Relaxed structures from a DFT study of AlMe2(OiPr) adsorbed on amorphous Al2O3 with 7.2 OH per nm²

They can include metastable forms and reference structures, such as a clean host or a free molecule. Learned potentials proposed many of the starting structures, and made any amorphous part.

A slab (Al37C5H27O62), relaxed in r2SCAN+rVV10 with the first 52 atoms held:
131
Lattice="10.3634 0 0 -0.0736 10.699 0 0 0 36" pbc="T T F"
H 0.559 4.656 5
H 9.607 0.713 5.199
H 5.632 10.403 5.731
O 0.467 5.129 5.829
O 9.748 10.666 5.761
H 9.216 6.821 6.071
O 5.081 10.394 6.52
H 5.85 3.325 6.611
H 1.074 0.032 6.696
O 8.667 6.339 6.703
O 9.895 2.857 6.856
O 7.309 9.059 6.923
O 7.394 1.112 7.008
O 5.21 2.731 7.013
O 2.407 3.369 7.13
Al 9.449 4.684 7.081
Al 1.776 5.05 7.104
O 2.843 6.349 7.106
Al 8.641 10.293 7.097
O 1.708 0.529 7.281
Al 1.059 2.227 7.485
Al 5.694 1.061 7.626
O 7.882 4.029 7.639
O 9.609 8.793 7.656
Al 8.473 2.212 7.85
Al 5.698 9.097 7.78
Al 8.071 7.673 7.858
O 3.776 9.044 8.201
Al 3.864 3.176 8.336
O 0.419 4.942 8.326
O 9.387 0.712 8.424
Al 3.141 7.388 8.432
O 4.031 1.361 8.509
O 6.329 7.542 8.528
Al 2.936 10.63 8.5
O 5.972 10.427 8.972
Al 6.879 4.149 9.114
O 0.801 2.328 9.245
O 5.134 4.168 9.174
Al 10.305 8.272 9.16
O 1.593 7.613 9.329
O 9.011 7.104 9.36
O 7.605 2.534 9.503
O 2.728 4.054 9.619
Al 0.226 0.58 9.739
O 4.096 6.629 9.674
Al 0.954 4.024 9.782
O 1.936 10.629 9.955
O 7.274 5.504 10.122
Al 5.875 6.843 10.183
O 9.971 9.604 10.252
Al 4.009 4.947 10.604
Al 8.879 5.942 10.694
Al 5.93 10.116 10.655
O 10.039 4.547 10.936
Al 8.05 1.811 11.072
Al 1.981 7.282 11.093
O 9.774 1.328 11.216
O 6.381 8.411 11.188
O 4.41 10.522 11.504
O 6.967 0.532 11.56
O 2.459 5.65 11.555
O 5.237 5.963 11.624
O 0.267 7.496 11.709
Al 2.567 10.381 11.685
O 4.537 3.553 11.761
Al 10.067 9.18 11.914
O 2.767 8.523 12.067
O 7.699 3.085 12.232
O 2.322 1.441 12.303
O 8.644 6.032 12.471
O 0.912 10.228 12.518
Al 0.463 1.218 12.693
Al 3.504 2.595 12.829
Al 6.039 3.324 12.772
Al 9.596 4.423 12.785
Al 7.019 8.402 12.884
O 8.736 8.897 13.025
Al 5.266 0.186 13.085
O 0.236 2.927 13.343
Al 2.268 5.335 13.299
Al 5.144 6.082 13.334
Al 9.987 7 13.441
O 5.078 1.892 13.503
O 0.552 5.486 13.518
H 1.16 3.274 13.671
O 6.498 9.891 13.746
O 2.611 3.721 13.792
O 6.02 4.653 13.937
O 3.494 6.536 13.859
O 6.462 7.095 13.912
Al 2.847 8.306 13.939
O 3.751 10.044 13.918
O 9.529 0.863 13.951
O 0.992 8.036 14.187
O 8.653 4.178 14.34
Al 8.12 10.449 14.369
Al 8.999 2.461 14.645
Al 7.544 5.596 14.567
O 8.904 6.848 14.884
H 3.726 10.14 14.886
O 7.516 1.424 15.03
H 0.834 8.267 15.112
H 6.62 1.69 15.248
H 8.689 7.693 15.338
O 3.095 8.547 15.689
O 8.531 9.423 15.73
H 4.686 5.878 16.036
H 0.642 5.63 16.183
O 9.544 2.82 16.327
H 2.981 7.812 16.291
O 7.418 5.161 16.392
H 6.385 7.693 16.499
H 8.1 9.562 16.573
H 4.957 4.246 16.666
C 5.024 5.308 16.904
H 9.61 2.097 16.957
Al 8.969 4.42 17.167
C 0.156 5.618 17.163
C 6.429 5.694 17.321
H 10.268 6.654 17.412
C 6.596 7.198 17.45
H 4.333 5.524 17.722
H 7.613 7.444 17.765
H 0.893 5.277 17.899
H 5.899 7.588 18.194
H 6.642 5.226 18.284
H 7.509 3.043 18.858
C 8.417 3.654 18.903
H 9.212 3.002 19.287
H 8.254 4.4 19.688

A slab (Al37C5H27O62), relaxed in r2SCAN+rVV10 with the first 52 atoms held:
131
Lattice="10.3634 0 0 -0.0736 10.699 0 0 0 36" pbc="T T F"
H 0.559 4.656 5
H 9.607 0.713 5.199
H 5.632 10.403 5.731
O 0.467 5.129 5.829
O 9.748 10.666 5.761
H 9.216 6.821 6.071
O 5.081 10.394 6.52
H 5.85 3.325 6.611
H 1.074 0.032 6.696
O 8.667 6.339 6.703
O 9.895 2.857 6.856
O 7.309 9.059 6.923
O 7.394 1.112 7.008
O 5.21 2.731 7.013
O 2.407 3.369 7.13
Al 9.449 4.684 7.081
Al 1.776 5.05 7.104
O 2.843 6.349 7.106
Al 8.641 10.293 7.097
O 1.708 0.529 7.281
Al 1.059 2.227 7.485
Al 5.694 1.061 7.626
O 7.882 4.029 7.639
O 9.609 8.793 7.656
Al 8.473 2.212 7.85
Al 5.698 9.097 7.78
Al 8.071 7.673 7.858
O 3.776 9.044 8.201
Al 3.864 3.176 8.336
O 0.419 4.942 8.326
O 9.387 0.712 8.424
Al 3.141 7.388 8.432
O 4.031 1.361 8.509
O 6.329 7.542 8.528
Al 2.936 10.63 8.5
O 5.972 10.427 8.972
Al 6.879 4.149 9.114
O 0.801 2.328 9.245
O 5.134 4.168 9.174
Al 10.305 8.272 9.16
O 1.593 7.613 9.329
O 9.011 7.104 9.36
O 7.605 2.534 9.503
O 2.728 4.054 9.619
Al 0.226 0.58 9.739
O 4.096 6.629 9.674
Al 0.954 4.024 9.782
O 1.936 10.629 9.955
O 7.274 5.504 10.122
Al 5.875 6.843 10.183
O 9.971 9.604 10.252
Al 4.009 4.947 10.604
Al 5.907 10.11 10.649
Al 8.885 5.941 10.693
O 10.041 4.536 10.936
Al 8.027 1.812 11.081
Al 1.993 7.275 11.084
O 9.754 1.32 11.231
O 6.373 8.424 11.201
O 4.398 10.534 11.499
O 6.911 0.549 11.574
O 2.473 5.65 11.562
O 5.241 5.962 11.623
O 0.286 7.464 11.667
Al 2.561 10.387 11.684
O 4.522 3.558 11.771
Al 10.091 9.145 11.9
O 2.76 8.532 12.059
O 7.673 3.085 12.235
O 2.308 1.436 12.324
O 8.632 6.008 12.462
O 0.899 10.224 12.528
Al 0.436 1.207 12.713
Al 3.493 2.594 12.839
Al 6.024 3.34 12.782
Al 9.6 4.435 12.784
Al 7.058 8.413 12.888
O 8.798 8.716 12.983
Al 5.325 0.209 13.053
Al 2.253 5.353 13.306
Al 5.144 6.107 13.33
O 0.225 2.919 13.372
Al 9.933 7.029 13.416
O 5.075 1.901 13.509
O 0.535 5.505 13.514
H 1.17 3.273 13.678
O 2.583 3.726 13.792
O 6.58 9.927 13.758
O 3.495 6.548 13.871
O 6.467 7.111 13.905
Al 2.843 8.318 13.928
O 3.851 9.997 13.917
O 9.503 0.865 14.014
O 6.001 4.67 13.956
O 0.99 8.022 14.157
O 8.649 4.192 14.332
Al 8.053 10.565 14.546
Al 7.533 5.597 14.579
Al 9.044 2.51 14.675
O 8.894 6.826 14.907
H 3.858 10.061 14.888
O 7.52 1.528 15.126
H 0.886 8.167 15.106
H 6.65 1.827 15.399
H 8.646 7.662 15.351
O 3.003 8.585 15.692
O 8.407 9.439 15.824
H 5.003 3.965 16.115
H 0.671 5.733 16.145
H 5.007 6.527 16.069
O 9.617 2.894 16.344
H 2.997 7.833 16.283
O 7.445 5.146 16.416
H 9.035 9.656 16.513
H 9.721 2.197 16.997
C 5.54 6.55 17.021
H 6.22 7.404 17.011
C 5.397 4.03 17.131
C 0.2 5.723 17.131
Al 9.033 4.5 17.182
C 6.281 5.255 17.286
H 5.963 3.123 17.359
H 10.292 6.755 17.377
H 4.556 4.082 17.825
H 4.798 6.711 17.805
H 0.952 5.403 17.862
H 6.669 5.282 18.307
H 7.74 3.079 19.001
C 8.59 3.768 18.963
H 9.457 3.214 19.345
H 8.395 4.544 19.71

A slab (Al37C5H27O62), relaxed in r2SCAN+rVV10 with the first 52 atoms held:
131
Lattice="10.3634 0 0 -0.0736 10.699 0 0 0 36" pbc="T T F"
H 0.559 4.656 5
H 9.607 0.713 5.199
H 5.632 10.403 5.731
O 0.467 5.129 5.829
O 9.748 10.666 5.761
H 9.216 6.821 6.071
O 5.081 10.394 6.52
H 5.85 3.325 6.611
H 1.074 0.032 6.696
O 8.667 6.339 6.703
O 9.895 2.857 6.856
O 7.309 9.059 6.923
O 7.394 1.112 7.008
O 5.21 2.731 7.013
O 2.407 3.369 7.13
Al 9.449 4.684 7.081
Al 1.776 5.05 7.104
O 2.843 6.349 7.106
Al 8.641 10.293 7.097
O 1.708 0.529 7.281
Al 1.059 2.227 7.485
Al 5.694 1.061 7.626
O 7.882 4.029 7.639
O 9.609 8.793 7.656
Al 8.473 2.212 7.85
Al 5.698 9.097 7.78
Al 8.071 7.673 7.858
O 3.776 9.044 8.201
Al 3.864 3.176 8.336
O 0.419 4.942 8.326
O 9.387 0.712 8.424
Al 3.141 7.388 8.432
O 4.031 1.361 8.509
O 6.329 7.542 8.528
Al 2.936 10.63 8.5
O 5.972 10.427 8.972
Al 6.879 4.149 9.114
O 0.801 2.328 9.245
O 5.134 4.168 9.174
Al 10.305 8.272 9.16
O 1.593 7.613 9.329
O 9.011 7.104 9.36
O 7.605 2.534 9.503
O 2.728 4.054 9.619
Al 0.226 0.58 9.739
O 4.096 6.629 9.674
Al 0.954 4.024 9.782
O 1.936 10.629 9.955
O 7.274 5.504 10.122
Al 5.875 6.843 10.183
O 9.971 9.604 10.252
Al 4.009 4.947 10.604
Al 8.886 5.93 10.698
Al 5.922 10.133 10.659
O 10.062 4.554 10.961
Al 8.051 1.806 11.072
Al 1.983 7.269 11.084
O 9.788 1.353 11.21
O 6.351 8.425 11.184
O 7.073 0.453 11.503
O 4.408 10.522 11.545
O 2.47 5.649 11.569
O 5.231 5.956 11.613
O 0.273 7.445 11.691
Al 2.541 10.389 11.695
O 4.512 3.558 11.776
Al 10.063 9.142 11.896
O 2.74 8.524 12.072
O 7.623 3.083 12.189
O 2.299 1.42 12.328
O 8.618 5.934 12.508
O 0.867 10.217 12.542
Al 0.393 1.202 12.722
Al 3.476 2.589 12.824
Al 6.008 3.287 12.793
Al 9.687 4.376 12.818
Al 7.038 8.508 12.853
O 8.791 8.629 12.964
Al 5.154 0.144 13.179
Al 2.265 5.345 13.307
Al 5.131 6.115 13.311
O 0.295 2.914 13.355
O 5.029 1.87 13.497
Al 9.957 7.06 13.467
O 0.552 5.532 13.55
H 1.227 3.241 13.69
O 2.626 3.738 13.808
O 6.478 7.135 13.793
O 6.522 9.976 13.765
O 9.378 0.912 13.931
O 6.045 4.694 13.913
O 3.494 6.559 13.875
Al 2.834 8.326 13.93
O 3.688 9.985 14.003
Al 7.638 5.632 14.083
O 0.996 8.068 14.235
O 8.655 4.152 14.337
Al 7.961 10.67 14.614
Al 9.118 2.507 14.845
O 8.841 6.763 14.939
H 3.672 10.364 14.997
H 0.791 8.343 15.14
O 7.518 1.597 15.273
H 8.518 7.612 15.316
O 3.11 8.237 15.797
O 8.313 9.43 15.77
H 4.499 1.883 15.914
H 6.952 1.767 16.029
H 3.327 7.338 16.055
H 0.567 10.21 16.233
O 10.056 2.476 16.283
O 3.738 0.051 16.358
H 8.998 9.606 16.424
H 2.137 2.144 16.674
H -0.012 3.298 16.674
C 4.142 1.343 16.801
Al 2.82 9.418 17.192
C 0.864 9.704 17.162
H 0.32 8.752 17.25
H 6.065 0.542 17.408
C 2.964 2.102 17.384
H 3.256 3.122 17.647
C 5.287 1.205 17.796
H 5.721 2.18 18.036
H 0.505 10.345 17.973
H 2.606 1.609 18.293
H 4.933 0.762 18.73
H 4.754 8.593 18.694
C 3.671 8.706 18.806
H 3.273 7.722 19.079
H 3.509 9.345 19.68

A slab (Al37C5H27O62), relaxed in r2SCAN+rVV10 with the first 52 atoms held:
131
Lattice="10.3634 0 0 -0.0736 10.699 0 0 0 36" pbc="T T F"
H 0.559 4.656 5
H 9.607 0.713 5.199
H 5.632 10.403 5.731
O 0.467 5.129 5.829
O 9.748 10.666 5.761
H 9.216 6.821 6.071
O 5.081 10.394 6.52
H 5.85 3.325 6.611
H 1.074 0.032 6.696
O 8.667 6.339 6.703
O 9.895 2.857 6.856
O 7.309 9.059 6.923
O 7.394 1.112 7.008
O 5.21 2.731 7.013
O 2.407 3.369 7.13
Al 9.449 4.684 7.081
Al 1.776 5.05 7.104
O 2.843 6.349 7.106
Al 8.641 10.293 7.097
O 1.708 0.529 7.281
Al 1.059 2.227 7.485
Al 5.694 1.061 7.626
O 7.882 4.029 7.639
O 9.609 8.793 7.656
Al 8.473 2.212 7.85
Al 5.698 9.097 7.78
Al 8.071 7.673 7.858
O 3.776 9.044 8.201
Al 3.864 3.176 8.336
O 0.419 4.942 8.326
O 9.387 0.712 8.424
Al 3.141 7.388 8.432
O 4.031 1.361 8.509
O 6.329 7.542 8.528
Al 2.936 10.63 8.5
O 5.972 10.427 8.972
Al 6.879 4.149 9.114
O 0.801 2.328 9.245
O 5.134 4.168 9.174
Al 10.305 8.272 9.16
O 1.593 7.613 9.329
O 9.011 7.104 9.36
O 7.605 2.534 9.503
O 2.728 4.054 9.619
Al 0.226 0.58 9.739
O 4.096 6.629 9.674
Al 0.954 4.024 9.782
O 1.936 10.629 9.955
O 7.274 5.504 10.122
Al 5.875 6.843 10.183
O 9.971 9.604 10.252
Al 4.009 4.947 10.604
Al 5.908 10.11 10.649
Al 8.884 5.941 10.693
O 10.04 4.536 10.936
Al 8.027 1.811 11.081
Al 1.993 7.275 11.084
O 9.754 1.319 11.231
O 6.373 8.423 11.202
O 4.398 10.533 11.5
O 6.912 0.548 11.574
O 2.472 5.649 11.561
O 5.241 5.962 11.624
O 0.285 7.464 11.667
Al 2.562 10.386 11.684
O 4.522 3.559 11.771
Al 10.091 9.145 11.9
O 2.76 8.531 12.059
O 7.671 3.085 12.233
O 2.308 1.435 12.323
O 8.631 6.008 12.462
O 0.899 10.223 12.528
Al 0.437 1.206 12.713
Al 3.493 2.593 12.838
Al 6.023 3.339 12.782
Al 9.6 4.433 12.783
Al 7.058 8.411 12.89
O 8.798 8.715 12.984
Al 5.324 0.208 13.054
Al 2.252 5.352 13.304
Al 5.145 6.106 13.331
O 0.226 2.918 13.372
Al 9.933 7.029 13.416
O 5.074 1.901 13.508
O 0.534 5.504 13.512
H 1.172 3.273 13.677
O 2.582 3.724 13.791
O 6.58 9.926 13.758
O 3.495 6.546 13.868
O 6.467 7.11 13.909
Al 2.844 8.316 13.927
O 3.85 9.997 13.917
O 9.504 0.864 14.014
O 6.001 4.668 13.958
O 0.991 8.019 14.159
O 8.649 4.189 14.33
Al 8.055 10.563 14.547
Al 7.533 5.595 14.58
Al 9.046 2.509 14.676
O 8.893 6.823 14.908
H 3.858 10.056 14.889
O 7.523 1.526 15.126
H 0.892 8.149 15.111
H 6.66 1.825 15.421
H 8.644 7.659 15.352
O 3.009 8.578 15.692
O 8.407 9.436 15.823
H 4.888 6.28 16.04
H 5.134 3.749 16.084
H 0.688 5.728 16.107
O 9.619 2.896 16.346
H 3.024 7.823 16.279
O 7.454 5.143 16.42
H 9.042 9.648 16.507
H 9.731 2.201 17
C 5.419 6.367 16.99
H 6.018 7.279 16.971
C 5.503 3.848 17.107
C 0.228 5.726 17.099
Al 9.055 4.513 17.175
C 6.272 5.147 17.271
H -0.033 6.761 17.343
H 6.142 2.996 17.353
H 4.647 3.828 17.785
H 0.985 5.403 17.823
H 4.663 6.469 17.772
H 6.639 5.212 18.298
C 8.642 3.817 18.978
H 7.808 3.111 19.052
H 9.527 3.296 19.366
H 8.44 4.613 19.702

A slab (Al37C5H27O62), relaxed in r2SCAN+rVV10 with the first 52 atoms held:
131
Lattice="10.3634 0 0 -0.0736 10.699 0 0 0 36" pbc="T T F"
H 0.559 4.656 5
H 9.607 0.713 5.199
H 5.632 10.403 5.731
O 0.467 5.129 5.829
O 9.748 10.666 5.761
H 9.216 6.821 6.071
O 5.081 10.394 6.52
H 5.85 3.325 6.611
H 1.074 0.032 6.696
O 8.667 6.339 6.703
O 9.895 2.857 6.856
O 7.309 9.059 6.923
O 7.394 1.112 7.008
O 5.21 2.731 7.013
O 2.407 3.369 7.13
Al 9.449 4.684 7.081
Al 1.776 5.05 7.104
O 2.843 6.349 7.106
Al 8.641 10.293 7.097
O 1.708 0.529 7.281
Al 1.059 2.227 7.485
Al 5.694 1.061 7.626
O 7.882 4.029 7.639
O 9.609 8.793 7.656
Al 8.473 2.212 7.85
Al 5.698 9.097 7.78
Al 8.071 7.673 7.858
O 3.776 9.044 8.201
Al 3.864 3.176 8.336
O 0.419 4.942 8.326
O 9.387 0.712 8.424
Al 3.141 7.388 8.432
O 4.031 1.361 8.509
O 6.329 7.542 8.528
Al 2.936 10.63 8.5
O 5.972 10.427 8.972
Al 6.879 4.149 9.114
O 0.801 2.328 9.245
O 5.134 4.168 9.174
Al 10.305 8.272 9.16
O 1.593 7.613 9.329
O 9.011 7.104 9.36
O 7.605 2.534 9.503
O 2.728 4.054 9.619
Al 0.226 0.58 9.739
O 4.096 6.629 9.674
Al 0.954 4.024 9.782
O 1.936 10.629 9.955
O 7.274 5.504 10.122
Al 5.875 6.843 10.183
O 9.971 9.604 10.252
Al 4.009 4.947 10.604
Al 5.877 10.122 10.638
Al 8.889 5.934 10.695
O 10.083 4.591 10.953
Al 8.01 1.811 11.091
Al 2.01 7.275 11.099
O 9.724 1.292 11.202
O 6.367 8.453 11.188
O 4.386 10.566 11.492
O 6.885 0.538 11.584
O 2.487 5.639 11.598
O 5.244 5.964 11.613
O 0.312 7.469 11.709
Al 2.56 10.428 11.689
O 4.487 3.573 11.772
Al 10.114 9.169 11.904
O 2.771 8.55 12.062
O 7.594 3.084 12.206
O 2.306 1.489 12.328
O 8.655 5.975 12.503
O 0.913 10.265 12.516
Al 0.414 1.261 12.701
Al 5.989 3.365 12.771
Al 9.762 4.427 12.828
Al 3.489 2.617 12.876
Al 7.079 8.538 12.858
Al 5.362 0.263 13.025
O 8.829 8.663 12.967
O 0.097 2.899 13.28
Al 2.302 5.347 13.349
Al 5.137 6.166 13.311
O 5.079 1.933 13.513
Al 10.001 7.097 13.479
O 0.598 5.563 13.595
O 6.501 7.171 13.782
O 6.61 10.001 13.794
O 6.05 4.745 13.911
O 3.513 6.598 13.87
Al 2.885 8.365 13.929
O 3.876 10.046 13.9
O 9.493 0.811 13.996
O 2.871 3.826 13.981
Al 7.654 5.686 14.064
O 1.023 8.109 14.217
O 8.644 4.232 14.351
Al 9.158 2.534 14.568
Al 8.043 10.646 14.659
O 8.866 6.802 14.941
H 3.919 10.097 14.871
H 0.906 8.396 15.132
O 7.633 1.624 15.231
H 2.634 3.453 15.287
H 8.562 7.65 15.331
H 6.819 1.973 15.595
H 0.902 0.042 15.678
H 5.17 3.33 15.739
O 3.149 8.575 15.688
O 8.386 9.434 15.855
O 10.071 2.877 16.13
H 3.871 5.495 16.09
H 9.951 3.832 16.222
H 3.26 7.795 16.229
O 2.505 3.159 16.328
H 9.111 9.617 16.456
C 1.18 0.291 16.708
C 4.897 2.998 16.742
H 4.798 1.909 16.754
H 2.079 10.525 16.889
Al 1.099 2.208 17.084
C 3.637 5.16 17.103
C 3.593 3.647 17.163
H 5.69 3.284 17.437
H 2.675 5.581 17.402
H 0.404 10.475 17.378
H 4.405 5.542 17.778
H 3.337 3.331 18.176
C 0.94 2.828 18.939
H 1.007 3.916 19.054
H 10.324 2.536 19.335
H 1.679 2.394 19.619

A slab (Al36H14O61), relaxed in r2SCAN+rVV10 with the first 52 atoms held:
111
Lattice="10.3634 0 0 -0.0736 10.699 0 0 0 29" pbc="T T F"
H 0.559 4.656 5
H 9.607 0.713 5.199
H 5.632 10.403 5.731
O 0.467 5.129 5.829
O 9.748 10.666 5.761
H 9.216 6.821 6.071
O 5.081 10.394 6.52
H 5.85 3.325 6.611
H 1.074 0.032 6.696
O 8.667 6.339 6.703
O 9.895 2.857 6.856
O 7.309 9.059 6.923
O 7.394 1.112 7.008
O 5.21 2.731 7.013
O 2.407 3.369 7.13
Al 9.449 4.684 7.081
Al 1.776 5.05 7.104
O 2.843 6.349 7.106
Al 8.641 10.293 7.097
O 1.708 0.529 7.281
Al 1.059 2.227 7.485
Al 5.694 1.061 7.626
O 7.882 4.029 7.639
O 9.609 8.793 7.656
Al 8.473 2.212 7.85
Al 5.698 9.097 7.78
Al 8.071 7.673 7.858
O 3.776 9.044 8.201
Al 3.864 3.176 8.336
O 0.419 4.942 8.326
O 9.387 0.712 8.424
Al 3.141 7.388 8.432
O 4.031 1.361 8.509
O 6.329 7.542 8.528
Al 2.936 10.63 8.5
O 5.972 10.427 8.972
Al 6.879 4.149 9.114
O 0.801 2.328 9.245
O 5.134 4.168 9.174
Al 10.305 8.272 9.16
O 1.593 7.613 9.329
O 9.011 7.104 9.36
O 7.605 2.534 9.503
O 2.728 4.054 9.619
Al 0.226 0.58 9.739
O 4.096 6.629 9.674
Al 0.954 4.024 9.782
O 1.936 10.629 9.955
O 7.274 5.504 10.122
Al 5.875 6.843 10.183
O 9.971 9.604 10.252
Al 4.009 4.947 10.604
Al 5.89 10.121 10.641
Al 8.892 5.934 10.701
O 10.053 4.546 10.951
Al 8.016 1.819 11.087
Al 1.986 7.266 11.085
O 9.744 1.326 11.215
O 6.375 8.449 11.192
O 4.389 10.534 11.498
O 6.89 0.555 11.574
O 2.478 5.65 11.572
O 5.235 5.972 11.622
O 0.263 7.423 11.662
Al 2.554 10.393 11.686
O 4.518 3.565 11.764
Al 10.094 9.124 11.898
O 2.733 8.532 12.063
O 7.634 3.125 12.177
O 2.313 1.424 12.325
O 8.609 5.928 12.511
O 0.881 10.224 12.53
Al 0.407 1.206 12.71
Al 3.496 2.589 12.829
Al 6.014 3.336 12.778
Al 9.674 4.361 12.81
Al 7.062 8.504 12.874
Al 5.346 0.235 13.039
O 8.814 8.628 12.97
O 0.305 2.916 13.336
Al 2.266 5.353 13.318
Al 5.127 6.141 13.327
O 5.075 1.913 13.499
O 0.546 5.513 13.526
Al 9.957 7.036 13.461
H 1.245 3.253 13.665
O 2.627 3.737 13.793
O 6.487 7.145 13.808
O 6.622 9.996 13.78
O 6.045 4.714 13.918
O 3.491 6.57 13.883
Al 2.843 8.335 13.934
O 3.893 9.983 13.905
O 9.435 0.913 13.954
Al 7.643 5.624 14.096
O 0.979 8.043 14.174
O 8.654 4.131 14.342
Al 8.051 10.65 14.646
Al 9.19 2.521 14.871
O 8.852 6.738 14.939
H 3.906 10.045 14.878
H 0.826 8.362 15.072
H 8.567 7.581 15.346
O 7.618 1.558 15.35
O 2.997 8.629 15.692
O 8.49 9.407 15.779
H 6.904 1.818 15.932
O 10.157 2.65 16.278
H 3.019 7.884 16.292
H 0.303 1.925 16.635
H 8.746 9.626 16.675

The free adsorbate (AlC5H13O), relaxed in r2SCAN+rVV10:
20
AlC5H13O
Al 1.366 -0.521 0.083
C 3.047 -0.292 -0.858
H 3.023 0.56 -1.539
H 3.289 -1.179 -1.453
H 3.885 -0.152 -0.17
C 1.066 -1.751 1.565
H 0.84 -1.211 2.49
H 1.932 -2.385 1.767
H 0.213 -2.41 1.382
C -2.186 -0.014 -1.109
C -1.277 0.518 -0.015
C -1.597 1.962 0.333
O 0.069 0.438 -0.448
H -3.234 0.037 -0.807
H -1.944 -1.053 -1.339
H -2.055 0.576 -2.018
H -1.415 -0.099 0.888
H -0.933 2.324 1.119
H -1.46 2.592 -0.548
H -2.628 2.062 0.678
